Relaxed surfaces of Zn2SnSiN4 (Pna21)

Miller indices refer to the conventional cell with roughly a = 11.1 Å, b = 6.5 Å, c = 5.2 Å. A slab's termination, or an adsorbate's site, needn't be the most stable one. Unless it was free, the lattice is the bulk crystal's, which may come from another functional.

A (010) slab (32 N, 8 Si, 8 Sn and 16 Zn atoms), relaxed in r2SCAN+rVV10:
64
Lattice="5.2579 0 0 0 11.0324 0 0 0 27.177" pbc="T T F"
N 0.671 1.11 7.229
Zn 2.563 0.843 7.327
N 3.242 10.003 7.33
Sn 5.21 10.282 7.354
N 3.567 1.889 8.643
Si 0.07 1.971 8.673
N 0.668 3.539 8.721
N 0.934 9.1 8.667
Si 2.694 9.104 8.731
N 3.282 7.497 8.79
Zn 2.54 3.565 8.931
Zn 5.179 7.493 9.064
N 0.575 0.975 10.134
N 3.219 9.99 10.208
Sn 2.657 0.938 10.28
Zn 0.045 4.512 10.285
Sn 2.671 6.44 10.417
Zn 0.019 10.065 10.374
N 3.283 4.489 10.535
N 0.618 6.513 10.611
Zn 0.047 1.877 11.895
N 3.261 2.003 11.933
N 0.934 3.671 11.945
Si 2.665 3.667 11.972
N 3.556 7.347 12.029
Si 0.031 7.354 12.044
N 0.621 9.021 11.984
Zn 2.669 9.143 11.998
N 3.232 4.491 13.422
Sn 0.04 4.579 13.518
N 0.624 6.552 13.497
Zn 2.663 0.975 13.578
Zn 2.663 6.491 13.599
N 0.624 1.036 13.68
Sn 0.04 10.096 13.659
N 3.232 10.008 13.755
Si 0.031 1.838 15.133
N 3.556 1.831 15.148
N 0.621 3.505 15.193
Zn 2.669 3.627 15.179
N 3.261 7.519 15.244
N 0.934 9.188 15.232
Si 2.665 9.184 15.205
Zn 0.047 7.393 15.282
N 0.618 0.997 16.566
N 3.283 10.005 16.642
Sn 2.671 0.924 16.76
Zn 0.019 4.548 16.803
Sn 2.657 6.454 16.897
Zn 0.045 10.028 16.892
N 3.219 4.473 16.969
N 0.575 6.491 17.043
Zn 5.179 1.976 18.113
Zn 2.54 9.081 18.246
N 3.282 1.981 18.387
Si 2.694 3.588 18.446
N 0.934 3.584 18.51
N 3.567 7.406 18.534
Si 0.07 7.488 18.504
N 0.668 9.055 18.456
N 3.242 4.487 19.847
Sn 5.21 4.766 19.823
Zn 2.563 6.359 19.85
N 0.671 6.626 19.948

A (120) slab (64 N, 16 Si, 16 Sn and 32 Zn atoms), relaxed in r2SCAN+rVV10 with the first 64 atoms held:
128
Lattice="5.2579 0 0 0 22.9873 0 0 0 28.6715" pbc="T T F"
Zn 0.031 2.689 11.491
N 3.251 2.822 11.467
Si 0.027 14.164 11.507
N 3.551 14.159 11.497
N 0.616 7.609 11.652
Zn 2.654 7.596 11.784
Sn 2.659 19.064 11.868
N 0.593 19.174 11.965
N 3.222 5.622 12.152
Sn 0.03 5.731 12.249
Zn 0.025 17.2 12.333
N 3.245 17.186 12.465
N 0.922 10.637 12.62
Si 2.656 10.631 12.61
Zn 2.66 22.107 12.626
N 0.623 21.974 12.651
Zn 0.031 8.912 13.123
N 3.251 9.038 13.072
N 0.593 13.767 13.13
Si 0.027 20.382 13.119
N 3.551 20.383 13.131
Zn 2.654 2.3 13.328
Sn 2.659 13.728 13.271
N 0.616 2.383 13.432
N 3.245 11.823 13.779
Sn 0.03 0.478 13.94
Zn 0.025 11.906 13.883
N 3.222 0.439 14.081
N 0.623 5.168 14.139
Zn 2.66 5.294 14.089
N 0.922 16.81 14.08
Si 2.656 16.811 14.092
Si 0.027 3.574 14.601
N 3.551 3.569 14.591
Zn 0.031 15.086 14.586
N 3.251 15.22 14.561
N 0.616 20.007 14.746
Zn 2.654 19.993 14.878
Sn 2.659 8.475 14.962
N 0.593 8.584 15.059
N 3.222 18.02 15.246
Sn 0.03 18.129 15.343
Zn 0.025 6.61 15.427
N 3.245 6.596 15.559
N 0.922 0.047 15.714
Si 2.656 0.042 15.704
N 0.623 11.384 15.745
Zn 2.66 11.517 15.72
N 0.593 3.178 16.225
Si 0.027 9.792 16.213
N 3.551 9.793 16.225
Zn 0.031 21.31 16.217
N 3.251 21.435 16.166
Sn 2.659 3.138 16.365
Zn 2.654 14.698 16.422
N 0.616 14.78 16.526
N 3.245 1.234 16.873
Zn 0.025 1.316 16.977
Sn 0.03 12.876 17.034
N 0.922 6.22 17.175
Si 2.656 6.222 17.186
N 3.222 12.836 17.175
N 0.623 17.566 17.233
Zn 2.66 17.691 17.183
N 0.657 0.639 7.201
Zn 2.548 0.409 7.368
Sn 5.192 21.874 7.83
N 3.225 21.602 7.892
N 0.661 3.375 7.959
Zn 2.531 3.461 8.132
N 3.555 1.777 8.343
Si 0.057 1.861 8.355
Sn 2.636 6.629 8.741
N 0.645 6.723 8.969
Zn 0.056 4.794 9.134
N 3.291 4.795 9.406
N 0.916 21.12 9.428
Si 2.676 21.133 9.49
N 0.656 9.567 9.555
Zn 2.545 9.62 9.824
N 0.56 1.326 10.038
Si 0.077 8.013 9.984
N 3.575 7.984 9.957
N 3.254 19.607 9.995
Sn 2.642 1.33 10.179
Zn 5.152 19.668 10.214
N 0.62 12.978 10.365
Zn 2.522 12.84 10.488
N 3.206 22.398 10.664
Sn 0.057 11.085 10.775
Zn 0.008 22.512 10.801
N 0.918 4.405 10.994
Si 2.644 4.418 11.018
N 3.251 11.026 10.995
N 0.61 15.74 11.135
Zn 2.492 15.834 11.222
Zn 5.14 4.561 17.399
N 3.242 4.652 17.615
Si 0.01 15.97 17.669
N 3.541 15.973 17.705
N 0.657 9.408 17.829
Zn 2.682 9.449 18.092
Sn 2.636 20.89 18.057
N 0.553 20.969 18.171
N 3.218 7.483 18.252
Sn 5.209 7.574 18.367
Zn 0.005 19.035 18.482
Zn 2.495 0.811 18.659
N 3.206 19.01 18.667
N 0.621 0.849 18.796
N 0.943 12.428 18.861
Si 2.71 12.392 18.873
Zn 5.161 10.771 19.109
N 3.288 10.846 19.265
N 0.615 15.581 19.294
Si 0.041 22.343 19.292
N 3.54 22.262 19.358
Sn 2.674 15.498 19.532
Zn 5.173 13.768 19.831
N 3.276 13.623 19.973
Si 2.676 18.579 20.335
N 0.917 18.609 20.39
Zn 5.149 16.973 20.469
N 3.26 17.028 20.745
Zn 2.537 21.632 20.917
N 0.647 21.928 20.922
Sn 5.188 20.108 21.325
N 3.221 19.838 21.429

A (100) slab (16 N, 4 Si, 4 Sn and 8 Zn atoms), relaxed in r2SCAN+rVV10:
32
Lattice="5.2579 0 0 0 6.4469 0 0 0 23.4394" pbc="T T F"
N 3.281 1.737 7.209
N 3.233 4.666 7.271
Sn 5.212 4.768 7.296
Zn 5.136 1.594 7.469
Zn 2.684 0.039 7.938
Si 2.717 3.131 7.958
N 0.95 3.163 7.973
N 0.673 6.409 8.26
N 3.238 3.218 9.701
Zn 0.021 3.191 9.872
Si 0.026 6.403 9.921
N 3.56 6.395 9.873
N 0.602 1.429 10.695
Sn 2.674 1.55 10.741
Zn 2.658 4.837 10.709
N 0.619 4.946 10.711
N 3.248 1.501 12.728
Zn 0.029 1.61 12.73
Sn 0.045 4.897 12.699
N 3.231 5.018 12.745
Si 2.654 0.044 13.518
N 0.931 0.052 13.566
Zn 2.65 3.256 13.567
N 0.61 3.229 13.739
N 3.302 0.038 15.179
Si 0.089 3.316 15.481
N 3.578 3.284 15.467
Zn 0.055 6.408 15.501
Zn 2.508 4.853 15.971
Sn 2.583 1.679 16.143
N 0.604 1.781 16.168
N 0.652 4.71 16.231
